Relaxed point defects in CdTe (Fm-3m)

Each is one defect in a periodic cell, named by the atoms that it adds and removes. Nearby atoms may have rearranged, and its site needn't be the most stable one. Unless it was free, the lattice is the bulk crystal's, which may come from another functional.

One Te vacancy (Cd27Te26), relaxed in r2SCAN+rVV10:
53
Lattice="9.0662 0 -9.0662 0 -9.0662 -9.0662 -18.1325 18.1325 18.1325" pbc="T T T"
Cd 6.044 -6.044 -12.088
Cd 3.022 -6.044 -9.264
Cd 6.049 -3.017 -9.071
Te 0.059 -6.044 -9.007
Te 3.022 -3.081 -9.007
Cd -0.198 -6.044 -6.044
Te 0.059 -3.081 -6.044
Cd 3.022 -2.824 -6.044
Cd 0 0 -6.044
Cd 6.044 0 -6.044
Te 3.022 0.059 -6.044
Te -3.081 3.022 -3.081
Te 3.022 3.022 -3.081
Te -3.036 -3.036 -3.036
Cd -0.005 -3.017 -3.017
Cd -3.017 -0.005 -3.017
Te 0.014 0.014 -3.036
Cd 3.022 0 -3.022
Cd 0 3.022 -3.022
Cd -6.044 3.022 -2.824
Te -9.053 0.014 0.014
Cd -6.044 0 0
Te -3.036 0.014 0.014
Cd -0.005 -0.005 -0.005
Cd -3.022 3.022 0
Te -9.053 6.031 0.014
Cd -6.044 6.044 0
Te -3.036 6.031 0.014
Cd -0.005 6.049 -0.005
Te -6.044 3.022 0.059
Cd -11.89 3.022 3.022
Te -9.008 3.022 3.022
Cd -6.044 3.022 3.022
Te -3.081 3.022 3.022
Cd -9.066 6.044 3.022
Te -6.044 5.985 3.022
Cd -3.022 6.044 3.022
Cd -6.044 8.868 3.022
Te -9.007 9.125 3.022
Te -3.081 9.125 3.022
Cd -12.083 6.049 6.049
Te -9.053 6.031 6.031
Cd -6.044 6.044 6.044
Te -12.102 9.08 6.031
Cd -9.071 9.061 6.049
Te -6.044 9.125 5.985
Te -9.007 12.088 5.985
Te -15.11 9.125 9.125
Cd -12.083 9.061 9.061
Te -12.147 12.088 9.125
Cd -9.066 12.088 9.066
Te -12.147 15.051 12.088
Te -15.11 15.051 15.051
